Relaxed structures: bilayer Nb2PtS6

The layers stand free in vacuum.

One layer alone (Nb2PtS6), relaxed in r2SCAN+rVV10:
9
Lattice="3.2788 0 0 -1.6394 9.0736 0 0 0 25.92" pbc="T T F"
S 1.639 7.62 14.086
S 0 1.949 14.624
S 1.639 4.685 14.624
Nb 0 6.359 15.465
Pt 0 0.001 15.907
Nb 1.639 2.717 16.35
S 0 4.391 17.191
S 1.639 7.127 17.191
S 0 1.455 17.73
